Relaxed structures from a DFT study of the etch step (*Si)2(*SiCl)SiCl + HF(g) → (*Si)2SiClF + *SiHCl (HF breaking the Si-Si dimer bond) on Si(100)-(2×1), with one Cl on each dimer atom

They can include metastable forms, forms that only their symmetry keeps from distorting, and reference structures, such as a clean host or a free molecule. Many lattices were held, and may come from another functional. Learned potentials proposed many of the starting structures, and made any amorphous part.

A slab (8 Cl, 1 F, 17 H and 56 Si atoms), relaxed in r2SCAN+rVV10 with the first 32 atoms held:
82
Lattice="10.8715 0 0 0 10.8715 0 0 0 27.5" pbc="T T F"
H 0.805 0.805 6.004
H 6.24 0.804 6
H 1.913 1.913 6.004
H 7.35 1.914 6
H 3.523 3.523 6.004
H 8.958 3.522 6
H 4.63 4.63 6.004
H 10.068 4.632 6
H 0.804 6.24 6
H 6.241 6.241 6.004
H 1.914 7.35 6
H 7.348 7.348 6.004
H 3.522 8.958 6
H 8.959 8.959 6.004
H 4.632 10.068 6
H 10.066 10.066 6.004
Si 0 0 6.927
Si 5.436 0 6.927
Si 2.718 2.718 6.927
Si 8.154 2.718 6.927
Si 0 5.436 6.927
Si 5.436 5.436 6.927
Si 2.718 8.154 6.927
Si 8.154 8.154 6.927
Si 4.077 1.359 8.286
Si 9.513 1.359 8.286
Si 1.359 4.077 8.286
Si 6.795 4.077 8.286
Si 4.077 6.795 8.286
Si 9.513 6.795 8.286
Si 1.359 9.513 8.286
Si 6.795 9.513 8.286
Si 8.127 0.023 9.639
Si 5.454 2.697 9.642
Si 10.853 2.74 9.642
Si 8.181 5.412 9.638
Si 2.696 5.455 9.643
Si 0.023 8.127 9.639
Si 5.413 8.18 9.64
Si 2.739 10.855 9.641
Si 1.362 1.364 10.925
Si 4.072 4.072 10.927
Si 6.8 6.797 10.906
Si 9.509 9.509 10.906
Si 6.79 1.36 11.075
Si 9.518 4.078 11.075
Si 1.359 6.79 11.077
Si 4.075 9.519 11.074
Si 5.443 5.441 12.223
Si 8.154 8.153 12.23
Si 10.866 10.865 12.221
Si 2.713 2.721 12.266
Si 5.426 0.009 12.479
Si 8.158 2.715 12.463
Si 0.008 5.428 12.482
Si 2.716 8.158 12.463
Si 9.587 1.288 13.7
Si 6.738 4.152 13.702
Si 4.15 6.732 13.696
Si 9.45 6.863 13.712
Si 6.859 9.449 13.705
Si 1.286 9.585 13.703
Si 4 1.425 13.755
Si 1.423 4.005 13.761
Si 4.939 3.251 14.917
Si 3.22 4.974 14.946
Si 7.651 5.948 14.92
Si 5.942 7.653 14.916
Si 10.363 8.663 14.921
Si 8.654 10.37 14.912
Si 2.2 0.48 14.962
Si 0.476 2.206 14.967
Cl 5.6 2.74 16.838
Cl 10.61 2.739 16.806
Cl 2.733 5.695 16.807
Cl 2.748 10.598 16.798
Cl 8.142 10.85 16.847
Cl 8.127 5.478 16.865
Cl 5.491 8.14 16.863
Cl 10.818 8.179 16.867
F 2.652 2.702 17.272
H 3.565 2.595 17.449

A slab (8 Cl, 1 F, 17 H and 56 Si atoms), relaxed in r2SCAN+rVV10 with the first 32 atoms held:
82
Lattice="10.8715 0 0 0 10.8715 0 0 0 27.5" pbc="T T F"
H 0.805 0.805 6.004
H 6.24 0.804 6
H 1.913 1.913 6.004
H 7.35 1.914 6
H 3.523 3.523 6.004
H 8.958 3.522 6
H 4.63 4.63 6.004
H 10.068 4.632 6
H 0.804 6.24 6
H 6.241 6.241 6.004
H 1.914 7.35 6
H 7.348 7.348 6.004
H 3.522 8.958 6
H 8.959 8.959 6.004
H 4.632 10.068 6
H 10.066 10.066 6.004
Si 0 0 6.927
Si 5.436 0 6.927
Si 2.718 2.718 6.927
Si 8.154 2.718 6.927
Si 0 5.436 6.927
Si 5.436 5.436 6.927
Si 2.718 8.154 6.927
Si 8.154 8.154 6.927
Si 4.077 1.359 8.286
Si 9.513 1.359 8.286
Si 1.359 4.077 8.286
Si 6.795 4.077 8.286
Si 4.077 6.795 8.286
Si 9.513 6.795 8.286
Si 1.359 9.513 8.286
Si 6.795 9.513 8.286
Si 8.132 0.021 9.64
Si 5.458 2.695 9.641
Si 10.85 2.74 9.641
Si 8.176 5.413 9.641
Si 2.696 5.457 9.64
Si 0.023 8.131 9.641
Si 5.414 8.175 9.641
Si 2.741 10.849 9.641
Si 1.359 1.359 10.917
Si 4.077 4.076 10.917
Si 6.796 6.795 10.917
Si 9.513 9.512 10.917
Si 6.795 1.358 11.074
Si 9.513 4.077 11.074
Si 1.36 6.794 11.075
Si 4.077 9.512 11.074
Si 2.717 2.718 12.237
Si 5.436 5.435 12.237
Si 8.155 8.153 12.237
Si 0.001 10.87 12.236
Si 8.156 2.715 12.469
Si 0.001 5.435 12.471
Si 2.72 8.152 12.471
Si 5.438 10.869 12.47
Si 9.58 1.291 13.716
Si 4.009 1.42 13.715
Si 1.423 4.007 13.72
Si 6.735 4.146 13.715
Si 4.148 6.73 13.719
Si 9.448 6.861 13.718
Si 6.861 9.443 13.72
Si 1.294 9.577 13.716
Si 2.213 0.5 14.931
Si 0.503 2.21 14.933
Si 4.928 3.227 14.909
Si 3.216 4.937 14.929
Si 7.655 5.939 14.932
Si 5.941 7.649 14.94
Si 10.37 8.658 14.931
Si 8.659 10.367 14.928
Cl 0.003 2.7 16.865
Cl 5.429 2.695 16.857
Cl 2.734 5.425 16.864
Cl 8.163 5.426 16.855
Cl 5.445 8.139 16.867
Cl 10.868 8.169 16.864
Cl 2.718 10.868 16.859
Cl 8.163 10.868 16.859
H 5.39 4.554 18.245
F 5.43 5.281 18.821

A slab (8 Cl, 1 F, 17 H and 56 Si atoms), relaxed in r2SCAN+rVV10 with the first 32 atoms held:
82
Lattice="10.8715 0 0 0 10.8715 0 0 0 27.5" pbc="T T F"
H 0.805 0.805 6.004
H 6.24 0.804 6
H 1.913 1.913 6.004
H 7.35 1.914 6
H 3.523 3.523 6.004
H 8.958 3.522 6
H 4.63 4.63 6.004
H 10.068 4.632 6
H 0.804 6.24 6
H 6.241 6.241 6.004
H 1.914 7.35 6
H 7.348 7.348 6.004
H 3.522 8.958 6
H 8.959 8.959 6.004
H 4.632 10.068 6
H 10.066 10.066 6.004
Si 0 0 6.927
Si 5.436 0 6.927
Si 2.718 2.718 6.927
Si 8.154 2.718 6.927
Si 0 5.436 6.927
Si 5.436 5.436 6.927
Si 2.718 8.154 6.927
Si 8.154 8.154 6.927
Si 4.077 1.359 8.286
Si 9.513 1.359 8.286
Si 1.359 4.077 8.286
Si 6.795 4.077 8.286
Si 4.077 6.795 8.286
Si 9.513 6.795 8.286
Si 1.359 9.513 8.286
Si 6.795 9.513 8.286
Si 8.131 0.022 9.64
Si 5.457 2.696 9.641
Si 10.85 2.739 9.641
Si 8.176 5.413 9.64
Si 2.696 5.458 9.641
Si 0.022 8.131 9.641
Si 5.414 8.176 9.64
Si 2.741 10.849 9.641
Si 1.359 1.358 10.917
Si 4.076 4.076 10.917
Si 6.795 6.795 10.917
Si 9.512 9.512 10.917
Si 6.795 1.359 11.074
Si 9.513 4.076 11.074
Si 1.359 6.795 11.074
Si 4.077 9.512 11.075
Si 2.717 2.718 12.238
Si 5.435 5.436 12.235
Si 8.153 8.154 12.237
Si 0 10.87 12.237
Si 8.155 2.716 12.469
Si 0 5.436 12.47
Si 2.718 8.153 12.47
Si 5.438 10.87 12.47
Si 9.579 1.291 13.718
Si 4.009 1.42 13.716
Si 1.423 4.009 13.718
Si 6.733 4.146 13.714
Si 4.146 6.73 13.717
Si 9.446 6.861 13.716
Si 6.861 9.444 13.72
Si 1.292 9.577 13.717
Si 2.212 0.5 14.931
Si 0.503 2.212 14.932
Si 4.927 3.229 14.91
Si 3.217 4.937 14.926
Si 7.65 5.94 14.93
Si 5.939 7.651 14.937
Si 10.368 8.655 14.931
Si 8.658 10.367 14.932
Cl 2.714 0 16.861
Cl 0.012 2.705 16.866
Cl 5.427 2.715 16.861
Cl 2.742 5.421 16.865
Cl 8.147 5.426 16.856
Cl 5.438 8.139 16.863
Cl 10.865 8.15 16.86
Cl 8.16 10.868 16.862
H 5.383 4.615 18.235
F 5.434 5.324 18.831

A slab (8 Cl, 1 F, 17 H and 56 Si atoms), relaxed in r2SCAN+rVV10 with the first 32 atoms held:
82
Lattice="10.8715 0 0 0 10.8715 0 0 0 27.5" pbc="T T F"
H 0.805 0.805 6.004
H 6.24 0.804 6
H 1.913 1.913 6.004
H 7.35 1.914 6
H 3.523 3.523 6.004
H 8.958 3.522 6
H 4.63 4.63 6.004
H 10.068 4.632 6
H 0.804 6.24 6
H 6.241 6.241 6.004
H 7.348 7.348 6.004
H 1.914 7.35 6
H 3.522 8.958 6
H 8.959 8.959 6.004
H 4.632 10.068 6
H 10.066 10.066 6.004
Si 0 0 6.927
Si 5.436 0 6.927
Si 2.718 2.718 6.927
Si 8.154 2.718 6.927
Si 0 5.436 6.927
Si 5.436 5.436 6.927
Si 2.718 8.154 6.927
Si 8.154 8.154 6.927
Si 4.077 1.359 8.286
Si 9.513 1.359 8.286
Si 1.359 4.077 8.286
Si 6.795 4.077 8.286
Si 4.077 6.795 8.286
Si 9.513 6.795 8.286
Si 1.359 9.513 8.286
Si 6.795 9.513 8.286
Si 8.136 0.017 9.638
Si 5.456 2.698 9.641
Si 10.863 2.742 9.639
Si 8.166 5.425 9.636
Si 0.026 8.129 9.646
Si 5.412 8.163 9.639
Si 2.729 10.861 9.636
Si 2.696 5.458 9.652
Si 1.372 1.376 10.94
Si 4.08 4.073 10.932
Si 6.779 6.782 10.939
Si 9.514 9.509 10.921
Si 9.54 4.115 11.04
Si 4.04 9.488 11.04
Si 6.798 1.358 11.061
Si 1.36 6.796 11.093
Si 8.155 8.141 12.238
Si 0.011 10.87 12.237
Si 2.739 2.729 12.283
Si 5.426 5.414 12.281
Si 8.204 2.743 12.395
Si 5.414 10.823 12.394
Si 10.865 5.455 12.499
Si 2.701 8.162 12.499
Si 4.017 1.321 13.681
Si 9.589 1.336 13.663
Si 6.833 4.138 13.681
Si 6.818 9.435 13.663
Si 1.419 4.017 13.754
Si 4.139 6.734 13.751
Si 9.45 6.907 13.77
Si 1.247 9.577 13.768
H 4.14 4.015 14.667
Si 5.193 2.961 14.839
Si 8.539 10.486 14.829
Si 2.205 0.492 14.947
Si 0.497 2.21 14.943
Si 7.662 5.949 14.949
Si 5.942 7.656 14.943
Si 10.225 8.802 14.977
Si 2.76 5.395 15.125
Cl 1.432 6.731 15.965
F 3.33 4.824 16.511
Cl 7.923 0.223 16.693
Cl 5.498 2.656 16.828
Cl 2.715 0.001 16.877
Cl 0.003 2.704 16.876
Cl 8.153 5.439 16.878
Cl 5.437 8.151 16.874
Cl 10.325 8.702 17.041
